Relaxed structures from a DFT study of Fe on Zn's site at the I2 stacking fault on (0001) in ZnO (P63mc)

They can include metastable forms and reference structures, such as a clean host or a free molecule. Learned potentials proposed many of the starting structures, and made any amorphous part.

A guest at one site (FeO120Zn119, charge +1, net moment 5 μB), relaxed in r2SCAN:
240
Lattice="9.7068 -5.6042 0 0 11.2085 0 -1.6178 -0.934 26.0828" pbc="T T T"
Zn 3.235 -0.026 0.004
Zn 1.595 2.815 0.004
Zn 4.875 2.815 0.004
O 4.853 -2.799 1.954
O 8.091 -2.803 1.954
O 0.001 0.001 1.957
O 3.235 0.009 1.952
O 6.47 0.001 1.957
O 1.625 2.798 1.952
O 4.846 2.798 1.953
O 8.086 2.801 1.955
O 0.002 5.603 1.954
O 3.235 5.603 1.957
O 6.469 5.603 1.955
O 1.618 8.409 1.954
Zn 6.471 -3.736 2.601
Zn 1.616 -0.935 2.605
Zn 4.855 -0.935 2.605
Zn 8.09 -0.935 2.602
Zn -0.002 1.867 2.605
Zn 3.235 1.868 2.622
Zn 6.472 1.867 2.605
Zn 1.618 4.672 2.605
Zn 4.853 4.672 2.605
Zn 8.088 4.67 2.602
Zn 0 7.472 2.601
Zn 3.235 7.474 2.602
O 6.471 -3.736 4.568
O 1.619 -0.933 4.57
O 4.852 -0.933 4.57
O 8.089 -0.934 4.569
O 0.001 1.869 4.57
O 3.235 1.868 4.58
O 6.47 1.869 4.57
O 1.618 4.669 4.57
O 4.853 4.669 4.57
O 8.089 4.671 4.569
O 0 7.473 4.568
O 3.235 7.472 4.569
Zn 4.853 -2.803 5.212
Zn 8.088 -2.802 5.212
Zn 0 0 5.213
Zn 3.235 -0.002 5.219
Zn 6.471 0 5.213
Zn 1.616 2.803 5.219
Zn 4.855 2.803 5.219
Zn 8.09 2.803 5.212
Zn -0.001 5.605 5.212
Zn 3.235 5.605 5.213
Zn 6.472 5.605 5.212
Zn 1.618 8.406 5.212
O 4.853 -2.802 7.182
O 8.089 -2.802 7.182
O 0 0 7.183
O 3.235 0 7.187
O 6.471 0 7.183
O 1.617 2.802 7.187
O 4.853 2.802 7.187
O 8.089 2.802 7.182
O 0 5.604 7.182
O 3.235 5.604 7.182
O 6.471 5.604 7.182
O 1.617 8.407 7.182
Zn 6.471 -3.736 7.819
Zn 1.616 -0.935 7.822
Zn 4.854 -0.934 7.821
Zn 8.089 -0.934 7.819
Zn -0.001 1.868 7.821
Zn 3.235 1.868 7.823
Zn 6.472 1.868 7.821
Zn 1.617 4.671 7.821
Zn 4.853 4.672 7.821
Zn 8.089 4.67 7.819
Zn 0 7.472 7.819
Zn 3.235 7.473 7.819
O 6.471 -3.736 9.793
O 1.617 -0.934 9.795
O 4.853 -0.934 9.795
O 8.089 -0.934 9.793
O -0.001 1.868 9.795
O 3.235 1.868 9.797
O 6.472 1.869 9.794
O 1.618 4.67 9.795
O 4.854 4.671 9.794
O 8.089 4.671 9.793
O 0 7.472 9.793
O 3.235 7.472 9.793
Zn 4.853 -2.802 10.425
Zn 8.088 -2.802 10.426
Zn 0 0 10.427
Zn 3.235 0 10.427
Zn 6.471 0 10.426
Zn 1.617 2.802 10.427
Zn 4.854 2.803 10.426
Zn 8.09 2.803 10.425
Zn -0.001 5.604 10.425
Zn 3.235 5.604 10.426
Zn 6.472 5.605 10.425
Zn 1.618 8.406 10.426
O 4.852 -2.802 12.409
O 8.088 -2.802 12.409
O 0 0.001 12.411
O 3.234 0 12.411
O 6.47 0.001 12.409
O 1.617 2.801 12.411
O 4.854 2.803 12.41
O 8.09 2.803 12.409
O -0.001 5.604 12.409
O 3.235 5.604 12.409
O 6.472 5.605 12.409
O 1.617 8.406 12.409
Zn 8.089 -4.669 13.036
Zn 3.234 -1.868 13.036
Zn 6.47 -1.868 13.034
Zn 1.617 0.934 13.039
Zn 4.852 0.935 13.035
Zn 8.088 0.934 13.033
Zn -0.001 3.736 13.035
Zn 3.235 3.736 13.035
Zn 6.472 3.737 13.034
Zn 1.617 6.537 13.034
Zn 4.853 6.538 13.033
Zn 0 9.341 13.036
O 8.09 -4.67 15.024
O 3.234 -1.867 15.024
O 6.47 -1.868 15.023
O 1.617 0.934 15.029
O 4.852 0.935 15.024
O 8.089 0.934 15.021
O 0 3.735 15.024
O 3.235 3.735 15.024
O 6.472 3.737 15.023
O 1.617 6.537 15.023
O 4.853 6.538 15.021
O 0.001 9.341 15.024
Zn 6.471 -3.736 15.639
Zn 1.618 -0.934 15.646
Zn 4.852 -0.934 15.641
Zn 8.089 -0.934 15.638
Zn -0.001 1.868 15.646
Zn 3.236 1.868 15.645
Zn 6.471 1.868 15.638
Zn 1.617 4.669 15.641
Zn 4.853 4.67 15.638
Zn 8.089 4.671 15.641
Zn 0 7.472 15.639
Zn 3.235 7.472 15.638
O 6.471 -3.737 17.625
O 1.617 -0.934 17.635
O 4.852 -0.933 17.629
O 8.089 -0.934 17.625
O -0.001 1.868 17.636
O 3.235 1.868 17.635
O 6.47 1.867 17.625
O 1.617 4.669 17.628
O 4.852 4.67 17.625
O 8.089 4.671 17.629
O -0.001 7.473 17.625
O 3.235 7.473 17.625
Zn 8.085 -4.671 18.239
Zn 3.237 -1.871 18.239
Zn 6.472 -1.868 18.235
Zn 1.617 0.934 18.239
Zn 4.856 0.933 18.239
Zn 8.088 0.934 18.236
Zn -0.002 3.74 18.24
Zn 3.236 3.74 18.239
Zn 6.469 3.736 18.234
Zn 1.617 6.539 18.235
Zn 4.853 6.538 18.236
Zn -0.003 9.338 18.239
O 8.09 -4.668 20.235
O 3.233 -1.867 20.235
O 6.47 -1.868 20.222
O 1.617 0.934 20.243
O 4.851 0.936 20.234
O 8.088 0.934 20.224
O -0.001 3.734 20.235
O 3.235 3.734 20.234
O 6.471 3.737 20.222
O 1.617 6.538 20.222
O 4.853 6.538 20.223
O 0.001 9.341 20.235
Zn 6.465 -3.733 20.837
Zn 1.617 -0.942 20.814
Zn 4.858 -0.936 20.838
Zn 8.083 -0.931 20.837
Zn -0.008 1.873 20.813
Zn 3.242 1.873 20.814
Zn 6.476 1.872 20.837
Zn 1.617 4.676 20.838
Zn 4.858 4.673 20.837
Zn 8.083 4.668 20.837
Zn -0.001 7.466 20.837
Zn 3.235 7.466 20.837
O 6.477 -3.734 22.822
O 1.617 -0.868 22.85
O 4.846 -0.93 22.822
O 8.09 -0.941 22.822
O 0.056 1.835 22.85
O 3.178 1.835 22.85
O 6.463 1.87 22.822
O 1.617 4.663 22.823
O 4.851 4.664 22.822
O 8.095 4.674 22.822
O 0.004 7.478 22.822
O 3.23 7.477 22.822
Zn 8.062 -4.68 23.461
Zn 3.257 -1.885 23.462
Zn 6.468 -1.867 23.457
Fe 1.617 0.934 23.454
Zn 4.878 0.924 23.462
Zn 8.088 0.934 23.451
Zn 6.473 3.737 23.457
Zn -0.005 3.763 23.461
Zn 3.239 3.764 23.462
Zn 1.617 6.536 23.457
Zn 4.853 6.538 23.451
Zn -0.023 9.324 23.461
O 8.096 -4.67 25.425
O 3.232 -1.861 25.425
O 6.471 -1.868 25.427
O 1.617 0.934 25.352
O 4.845 0.934 25.425
O 8.088 0.934 25.423
O 0.004 3.73 25.425
O 3.231 3.73 25.425
O 6.47 3.736 25.427
O 1.617 6.539 25.428
O 4.853 6.538 25.423
O 0.003 9.348 25.425
Zn 6.468 -3.736 26.071
Zn 4.858 -0.937 26.077
Zn 8.087 -0.931 26.071
Zn 6.474 1.868 26.072
Zn 1.617 4.677 26.077
Zn 4.854 4.673 26.072
Zn 8.083 4.667 26.077
Zn -0.002 7.47 26.071
Zn 3.237 7.47 26.071

A guest at one site (FeO120Zn119, charge +1, net moment 5 μB), relaxed in r2SCAN:
240
Lattice="9.7068 -5.6042 0 0 11.2085 0 -1.6178 -0.934 26.0828" pbc="T T T"
Zn 0 0 -0.002
Zn 3.236 0 -0.002
Zn 1.618 2.802 -0.002
Zn 4.854 2.802 -0.002
O 4.854 -2.802 1.975
O 8.09 -2.803 1.976
O 0.001 0 1.976
O 3.236 0 1.977
O 6.472 -0.001 1.975
O 1.618 2.801 1.977
O 4.853 2.801 1.976
O 8.09 2.802 1.975
O 0.001 5.604 1.975
O 3.236 5.604 1.975
O 6.472 5.604 1.975
O 1.618 8.407 1.976
Zn 6.472 -3.736 2.598
Zn 1.618 -0.934 2.601
Zn 4.854 -0.934 2.598
Zn 8.09 -0.934 2.598
Zn 0.001 1.867 2.601
Zn 3.236 1.868 2.6
Zn 6.472 1.868 2.598
Zn 1.618 4.67 2.598
Zn 4.854 4.67 2.598
Zn 8.09 4.67 2.599
Zn 0.001 7.472 2.598
Zn 3.236 7.472 2.598
O 6.472 -3.736 4.581
O 1.618 -0.933 4.584
O 4.853 -0.934 4.581
O 8.09 -0.934 4.581
O 0.002 1.867 4.585
O 3.235 1.867 4.584
O 6.472 1.868 4.581
O 1.618 4.669 4.581
O 4.854 4.67 4.581
O 8.091 4.671 4.582
O 0.001 7.472 4.581
O 3.236 7.472 4.581
Zn 4.854 -2.802 5.197
Zn 8.089 -2.802 5.197
Zn 0 0 5.201
Zn 3.237 -0.001 5.201
Zn 6.472 0 5.197
Zn 1.619 2.803 5.201
Zn 4.855 2.802 5.196
Zn 8.09 2.802 5.197
Zn 0.001 5.604 5.197
Zn 3.236 5.604 5.197
Zn 6.472 5.604 5.197
Zn 1.619 8.405 5.197
O 4.854 -2.801 7.183
O 8.09 -2.802 7.184
O 0 0 7.191
O 3.237 0 7.191
O 6.471 -0.001 7.184
O 1.618 2.802 7.191
O 4.854 2.802 7.183
O 8.09 2.803 7.184
O 0.002 5.603 7.184
O 3.235 5.603 7.184
O 6.473 5.603 7.184
O 1.618 8.406 7.184
Zn 6.471 -3.737 7.793
Zn 1.619 -0.938 7.794
Zn 4.857 -0.936 7.797
Zn 8.09 -0.933 7.793
Zn -0.002 1.87 7.793
Zn 3.239 1.869 7.794
Zn 6.472 1.867 7.793
Zn 1.619 4.673 7.797
Zn 4.854 4.671 7.794
Zn 8.087 4.668 7.797
Zn 0 7.472 7.794
Zn 3.237 7.472 7.794
O 6.472 -3.736 9.781
O 1.619 -0.933 9.792
O 4.85 -0.932 9.793
O 8.09 -0.934 9.781
O 0.001 1.868 9.792
O 3.236 1.868 9.792
O 6.472 1.868 9.781
O 1.619 4.665 9.793
O 4.854 4.67 9.781
O 8.094 4.673 9.793
O 0.001 7.472 9.781
O 3.236 7.472 9.781
Zn 4.855 -2.807 10.397
Zn 8.083 -2.798 10.396
Zn -0.002 -0.001 10.372
Zn 3.239 -0.001 10.372
Zn 6.476 0.002 10.397
Zn 1.619 2.805 10.372
Zn 4.861 2.806 10.396
Zn 8.089 2.798 10.397
Zn -0.003 5.607 10.397
Zn 3.24 5.607 10.397
Zn 6.468 5.606 10.397
Zn 1.619 8.398 10.396
O 4.852 -2.795 12.387
O 8.098 -2.806 12.386
O 0.061 0.035 12.415
O 3.176 0.035 12.415
O 6.465 -0.001 12.387
O 1.619 2.733 12.415
O 4.846 2.798 12.386
O 8.092 2.809 12.387
O 0.005 5.599 12.387
O 3.232 5.599 12.387
O 6.479 5.603 12.387
O 1.619 8.416 12.386
Zn 8.065 -4.66 13.03
Zn 3.24 -1.894 13.03
Zn 6.475 -1.869 13.024
Fe 1.618 0.934 13.027
Zn 4.879 0.944 13.03
Zn 8.09 0.935 13.02
Zn 6.469 3.735 13.024
Zn -0.02 3.753 13.03
Zn 3.257 3.753 13.03
Zn 1.619 6.542 13.024
Zn 4.854 6.539 13.02
Zn -0.003 9.314 13.03
O 1.619 0.935 14.93
O 8.098 -4.675 14.998
O 3.238 -1.858 14.998
O 6.479 -1.872 14.999
O 4.847 0.929 14.998
O 8.09 0.935 14.996
O 0.01 3.733 14.998
O 3.228 3.733 14.998
O 6.465 3.733 14.999
O 1.619 6.547 14.999
O 4.854 6.539 14.996
O 0 9.35 14.998
Zn 6.47 -3.738 15.646
Zn 4.866 -0.94 15.65
Zn 8.091 -0.93 15.646
Zn 6.474 1.866 15.646
Zn 1.619 4.684 15.65
Zn 4.853 4.674 15.646
Zn 8.078 4.664 15.65
Zn -0.003 7.473 15.646
Zn 3.24 7.473 15.646
Zn 1.619 -0.96 15.657
Zn -0.022 1.882 15.657
Zn 3.26 1.882 15.657
O 6.475 -3.737 17.611
O 1.619 -0.925 17.606
O 4.855 -0.934 17.613
O 8.093 -0.935 17.611
O 0.007 1.865 17.606
O 3.23 1.865 17.606
O 6.469 1.867 17.611
O 1.619 4.672 17.614
O 4.851 4.669 17.611
O 8.089 4.671 17.614
O 0.001 7.476 17.611
O 3.236 7.476 17.611
Zn 8.089 -4.671 18.261
Zn 3.238 -1.867 18.261
Zn 6.474 -1.869 18.259
Zn 1.618 0.935 18.274
Zn 4.855 0.933 18.261
Zn 8.09 0.935 18.258
Zn 0.002 3.739 18.261
Zn 3.235 3.738 18.261
Zn 6.47 3.736 18.259
Zn 1.618 6.542 18.259
Zn 4.854 6.539 18.257
Zn -0.001 9.342 18.261
O 8.092 -4.669 20.226
O 3.235 -1.866 20.226
O 6.472 -1.867 20.225
O 1.619 0.935 20.233
O 4.852 0.936 20.226
O 8.09 0.935 20.225
O 0.001 3.735 20.226
O 3.236 3.735 20.226
O 6.472 3.737 20.226
O 1.618 6.539 20.226
O 4.854 6.539 20.225
O 0.002 9.343 20.226
Zn 6.472 -3.735 20.868
Zn 1.619 -0.935 20.874
Zn 4.855 -0.933 20.869
Zn 8.09 -0.933 20.868
Zn -0.001 1.87 20.874
Zn 3.238 1.87 20.874
Zn 6.472 1.869 20.868
Zn 1.619 4.672 20.869
Zn 4.854 4.671 20.868
Zn 8.089 4.671 20.868
Zn 0 7.473 20.868
Zn 3.237 7.473 20.868
O 6.472 -3.736 22.838
O 1.618 -0.934 22.843
O 4.854 -0.934 22.839
O 8.09 -0.934 22.838
O 0 1.868 22.842
O 3.236 1.868 22.843
O 6.471 1.868 22.838
O 1.618 4.671 22.839
O 4.854 4.67 22.838
O 8.089 4.67 22.838
O 0 7.473 22.838
O 3.236 7.473 22.838
Zn 8.089 -4.671 23.477
Zn 3.237 -1.868 23.477
Zn 6.472 -1.868 23.475
Zn 1.618 0.934 23.479
Zn 4.855 0.934 23.477
Zn 8.089 0.934 23.475
Zn 0 3.737 23.477
Zn 3.236 3.737 23.477
Zn 6.471 3.736 23.475
Zn 1.618 6.539 23.475
Zn 4.854 6.539 23.475
Zn -0.001 9.34 23.477
O 6.472 -1.868 25.449
O 8.09 0.934 25.449
O 6.472 3.736 25.449
O 1.618 6.538 25.449
O 4.854 6.538 25.449
O 8.089 -4.67 25.45
O 3.236 -1.868 25.45
O 1.618 0.934 25.452
O 4.854 0.934 25.451
O 0 3.736 25.45
O 3.236 3.736 25.451
O 0 9.34 25.451
Zn 3.236 -3.736 26.079
Zn 6.472 -3.736 26.08
Zn 4.854 -0.934 26.08
Zn 6.472 1.869 26.079
Zn -1.618 4.67 26.079
Zn 1.618 4.671 26.08
Zn 4.854 4.67 26.079
Zn 0 7.472 26.08

A guest at one site (FeO120Zn119, charge +1, net moment 5 μB), relaxed in r2SCAN:
240
Lattice="9.7068 -5.6042 0 0 11.2085 0 -1.6178 -0.934 26.0828" pbc="T T T"
O 4.854 -2.803 1.975
O 8.09 -2.803 1.977
O 0 0 1.981
O 3.234 0 1.977
O 6.471 0 1.974
O 1.617 2.801 1.977
O 4.853 2.802 1.975
O 8.089 2.803 1.977
O 0 5.605 1.975
O 3.236 5.604 1.974
O 6.472 5.604 1.977
O 1.618 8.407 1.977
Zn 6.472 -3.736 2.592
Zn 1.618 -0.934 2.596
Zn 4.854 -0.934 2.59
Zn 8.089 -0.934 2.59
Zn 0 1.869 2.597
Zn 3.235 1.868 2.592
Zn 6.471 1.868 2.59
Zn 1.618 4.67 2.59
Zn 4.853 4.67 2.59
Zn 8.089 4.67 2.596
Zn 0 7.473 2.592
Zn 3.236 7.472 2.59
O 6.472 -3.737 4.58
O 1.618 -0.934 4.587
O 4.853 -0.933 4.577
O 8.089 -0.935 4.577
O 0 1.868 4.587
O 3.235 1.868 4.581
O 6.473 1.868 4.577
O 1.618 4.669 4.577
O 4.854 4.671 4.577
O 8.089 4.67 4.587
O 0 7.473 4.58
O 3.235 7.472 4.577
Zn 4.853 -2.802 5.186
Zn 8.087 -2.8 5.191
Zn 0 0 5.189
Zn 3.239 0.001 5.191
Zn 6.472 0 5.188
Zn 1.621 2.805 5.191
Zn 4.855 2.803 5.187
Zn 8.088 2.799 5.191
Zn 0 5.603 5.187
Zn 3.236 5.604 5.188
Zn 6.468 5.605 5.191
Zn 1.619 8.403 5.191
O 4.854 -2.803 7.174
O 8.091 -2.802 7.187
O 0 0 7.194
O 3.234 -0.002 7.187
O 6.471 0 7.176
O 1.616 2.802 7.187
O 4.853 2.801 7.174
O 8.088 2.804 7.187
O 0 5.605 7.174
O 3.236 5.604 7.176
O 6.473 5.602 7.187
O 1.619 8.408 7.186
Zn 6.467 -3.734 7.79
Zn 1.625 -0.938 7.765
Zn 4.859 -0.938 7.79
Zn 8.09 -0.928 7.79
Zn 0 1.876 7.765
Zn 3.24 1.87 7.79
Zn 6.466 1.865 7.79
Zn 1.618 4.677 7.79
Zn 4.848 4.667 7.79
Zn 8.082 4.666 7.765
Zn 0 7.467 7.791
Zn 3.241 7.469 7.79
O 6.48 -3.741 9.775
O 1.56 -0.9 9.801
O 4.848 -0.937 9.775
O 8.095 -0.938 9.775
O 0 1.801 9.801
O 3.227 1.863 9.775
O 6.472 1.875 9.775
O 1.612 4.667 9.775
O 4.86 4.667 9.775
O 8.147 4.703 9.801
O 0 7.483 9.775
O 3.235 7.479 9.775
Zn 4.858 -2.805 10.412
Zn 8.068 -2.784 10.416
Fe 0 0 10.405
Zn 3.262 0.009 10.416
Zn 6.471 0 10.406
Zn 1.639 2.82 10.416
Zn 4.849 2.799 10.412
Zn 8.084 2.775 10.416
Zn 0 5.61 10.412
Zn 3.236 5.604 10.406
Zn 6.445 5.613 10.416
Zn 1.624 8.38 10.416
O -0.001 -0.001 12.309
O 4.861 -2.807 12.387
O 8.098 -2.805 12.383
O 3.228 -0.007 12.383
O 6.471 0 12.382
O 1.608 2.799 12.383
O 4.845 2.797 12.387
O 8.087 2.811 12.383
O 0 5.613 12.387
O 3.235 5.604 12.382
O 6.478 5.598 12.383
O 1.62 8.415 12.384
Zn 8.066 -4.657 13.041
Zn 3.248 -1.875 13.039
Zn 6.473 -1.865 13.035
Zn 1.641 0.947 13.041
Zn 4.855 0.93 13.035
Zn 8.085 0.934 13.035
Zn 0 3.75 13.038
Zn 3.233 3.739 13.034
Zn 6.459 3.729 13.038
Zn 1.622 6.538 13.035
Zn 4.852 6.534 13.035
Zn 0 9.313 13.041
O 8.097 -4.675 14.995
O 3.238 -1.87 15.007
O 6.476 -1.87 15.004
O 1.609 0.929 14.995
O 4.849 0.93 15.004
O 8.088 0.939 15.004
O 0 3.739 15.006
O 3.23 3.734 15.004
O 6.469 3.734 15.006
O 1.618 6.543 15.004
O 4.857 6.535 15.004
O 0 9.35 14.995
Zn 6.473 -3.738 15.652
Zn 1.623 -0.937 15.656
Zn 4.857 -0.937 15.654
Zn 8.089 -0.929 15.654
Zn 0 1.874 15.655
Zn 3.233 1.867 15.652
Zn 6.466 1.866 15.653
Zn 1.617 4.675 15.654
Zn 4.849 4.667 15.653
Zn 8.083 4.667 15.655
Zn 0 7.475 15.652
Zn 3.24 7.47 15.654
O 6.473 -3.738 17.617
O 1.617 -0.935 17.619
O 4.854 -0.936 17.621
O 8.089 -0.933 17.62
O 0 1.867 17.619
O 3.233 1.866 17.617
O 6.469 1.867 17.62
O 1.617 4.671 17.62
O 4.852 4.669 17.62
O 8.089 4.67 17.619
O -0.001 7.475 17.617
O 3.236 7.471 17.62
Zn 8.089 -4.671 18.265
Zn 3.236 -1.869 18.263
Zn 6.472 -1.87 18.262
Zn 1.617 0.933 18.265
Zn 4.852 0.933 18.262
Zn 8.089 0.935 18.262
Zn 0 3.737 18.263
Zn 3.234 3.735 18.262
Zn 6.47 3.735 18.263
Zn 1.617 6.539 18.262
Zn 4.854 6.537 18.262
Zn -0.001 9.341 18.265
O 8.089 -4.671 20.234
O 3.235 -1.868 20.233
O 6.471 -1.869 20.232
O 1.617 0.934 20.234
O 4.853 0.934 20.232
O 8.089 0.934 20.232
O 0 3.736 20.233
O 3.235 3.735 20.232
O 6.471 3.736 20.233
O 1.617 6.539 20.232
O 4.854 6.538 20.232
O 0 9.341 20.234
Zn 6.471 -3.736 20.87
Zn 1.618 -0.934 20.871
Zn 4.854 -0.934 20.869
Zn 8.089 -0.934 20.869
Zn 0 1.868 20.871
Zn 3.236 1.868 20.87
Zn 6.471 1.868 20.869
Zn 1.618 4.67 20.869
Zn 4.853 4.67 20.869
Zn 8.089 4.67 20.871
Zn 0 7.472 20.87
Zn 3.236 7.472 20.869
O 6.471 -3.737 22.844
O 1.617 -0.934 22.845
O 4.853 -0.934 22.843
O 8.089 -0.934 22.843
O 0 1.868 22.845
O 3.235 1.868 22.844
O 6.471 1.868 22.844
O 1.618 4.67 22.844
O 4.854 4.67 22.844
O 8.089 4.67 22.845
O 0 7.472 22.844
O 3.236 7.472 22.843
Zn 8.089 -4.671 23.475
Zn 3.236 -1.869 23.473
Zn 6.471 -1.869 23.473
Zn 1.618 0.934 23.474
Zn 4.853 0.934 23.473
Zn 8.089 0.934 23.474
Zn 0 3.736 23.473
Zn 3.236 3.736 23.473
Zn 6.471 3.736 23.475
Zn 1.618 6.538 23.473
Zn 4.853 6.538 23.474
Zn -0.001 9.34 23.475
O 8.089 -4.671 25.454
O 3.235 -1.868 25.452
O 6.471 -1.869 25.452
O 1.618 0.934 25.453
O 4.854 0.934 25.452
O 8.089 0.934 25.453
O 0 3.735 25.452
O 3.236 3.736 25.452
O 6.472 3.736 25.454
O 1.617 6.539 25.452
O 4.854 6.538 25.453
O -0.001 9.341 25.454
Zn 3.236 -3.736 26.075
Zn 6.471 -3.737 26.076
Zn -1.618 -0.934 26.08
Zn 1.617 -0.934 26.076
Zn 4.853 -0.934 26.074
Zn 0 1.868 26.076
Zn 3.236 1.868 26.075
Zn 6.471 1.868 26.076
Zn -1.618 4.67 26.075
Zn 1.618 4.67 26.074
Zn 4.854 4.67 26.076
Zn 0 7.473 26.076
